Relaxed structures from a DFT study of Mo(C6H6)2 adsorbed on bare RuO2(110)

They can include metastable forms and reference structures, such as a clean host or a free molecule. Learned potentials proposed many of the starting structures, and made any amorphous part.

A slab (C12H12MoO72Ru36, net moment 6.4 μB), relaxed in vdW-DF2 with the first 36 atoms held:
133
Lattice="11.6063 0 0 -4.2956 10.7821 0 0 0 30.942" pbc="T T F"
O 0 0 5.157
O 8.956 1.797 5.157
O 6.306 3.593 5.157
O 3.655 5.391 5.157
O 1.006 7.188 5.157
O -1.644 8.985 5.157
O 2.441 0.748 6.425
Ru 4.477 0.898 6.425
Ru 10.28 0.898 6.425
O 6.514 1.049 6.425
O -0.208 2.545 6.425
Ru 1.828 2.695 6.425
Ru 7.63 2.695 6.425
O 3.865 2.846 6.425
O 8.747 4.342 6.425
Ru -0.822 4.493 6.425
Ru 4.981 4.493 6.425
O 1.214 4.642 6.425
O 6.097 6.139 6.425
Ru 2.331 6.29 6.425
Ru 8.134 6.29 6.425
O -1.436 6.44 6.425
O 3.447 7.936 6.425
Ru -0.32 8.086 6.425
Ru 5.483 8.086 6.425
O 7.519 8.237 6.425
O 0.797 9.732 6.425
Ru -2.969 9.883 6.425
Ru 2.833 9.883 6.425
O 4.869 10.034 6.425
O 0 0 7.691
O 8.956 1.797 7.691
O 6.306 3.593 7.691
O 3.655 5.391 7.691
O 1.006 7.188 7.691
O -1.644 8.985 7.691
O 4.473 0.891 8.369
O 1.821 2.692 8.367
O -0.828 4.489 8.371
O 8.131 6.285 8.373
O 5.485 8.078 8.369
O 2.828 9.876 8.368
Ru 3.151 1.793 9.619
Ru 0.501 3.592 9.618
Ru 9.453 5.389 9.632
Ru 6.811 7.184 9.627
Ru 4.156 8.982 9.618
Ru 1.506 10.778 9.625
O 2.032 0.142 9.677
O 6.921 1.647 9.673
Ru 8.956 1.792 9.702
O -0.617 1.94 9.682
O 4.271 3.446 9.672
Ru 6.304 3.591 9.701
O 8.336 3.736 9.681
O 1.622 5.239 9.659
Ru 3.652 5.39 9.697
O 5.688 5.535 9.684
O -1.032 7.038 9.671
Ru 1.004 7.181 9.684
O 3.036 7.332 9.675
O 7.924 8.837 9.663
Ru -1.651 8.982 9.686
O 0.384 9.125 9.68
O 5.276 10.633 9.672
Ru -4.296 10.779 9.701
O 4.47 0.901 10.879
O 1.826 2.699 10.884
O -0.821 4.496 10.892
O 8.14 6.297 10.912
O 5.488 8.089 10.881
O 2.84 9.877 10.881
O 8.958 1.782 11.685
O 6.296 3.585 11.681
O 3.646 5.385 11.698
O 1.007 7.148 11.671
O -1.684 8.971 11.675
O 7.305 10.775 11.705
Ru 4.466 0.929 12.812
Ru 1.815 2.718 12.807
Ru -0.83 4.474 12.813
Ru 8.122 6.269 12.849
Ru 5.51 8.083 12.803
Ru 2.867 9.883 12.815
O 6.495 1.017 12.946
O 8.755 4.337 12.946
Ru -0.374 8.005 12.87
O 2.443 0.792 12.957
O -0.199 2.571 12.995
Ru 7.625 2.678 13.015
O 3.834 2.837 12.977
Ru 4.978 4.484 13.035
O 1.195 4.65 13.015
O 6.107 6.156 12.973
Ru 2.371 6.295 13.014
O -1.467 6.379 12.991
O 3.49 7.954 12.956
O 7.529 8.225 13.017
O 0.793 9.729 12.972
Ru -2.982 9.922 13.017
O 4.873 10.003 12.992
Ru 10.274 0.9 13.058
O -0.002 0.031 14.179
O 8.934 1.778 14.199
O 6.284 3.548 14.174
O 3.683 5.404 14.169
O 1.062 7.351 14.323
O -1.503 9.108 14.336
Mo 0.402 9.142 14.959
H 7.193 5.361 15.15
H 5.46 1.491 15.479
H 3.186 10.781 15.471
H 9.11 3.949 15.804
C 5.392 0.506 15.927
C 7.92 5.75 15.853
C 2.265 10.419 15.914
H 6.924 7.647 16.117
C 8.981 4.924 16.262
C 7.733 7.005 16.446
C 4.245 0.114 16.648
H 3.371 0.753 16.647
H 3.085 8.538 16.594
C 2.225 9.196 16.621
C 1.019 8.743 17.222
C -0.131 9.603 17.232
C -1.764 5.352 17.276
C 8.584 7.423 17.474
H -0.948 4.717 17.599
H 0.971 7.765 17.678
H -1.046 9.276 17.698
C -1.973 6.595 17.891
H -3.185 8.383 17.95
H -1.323 6.91 18.7
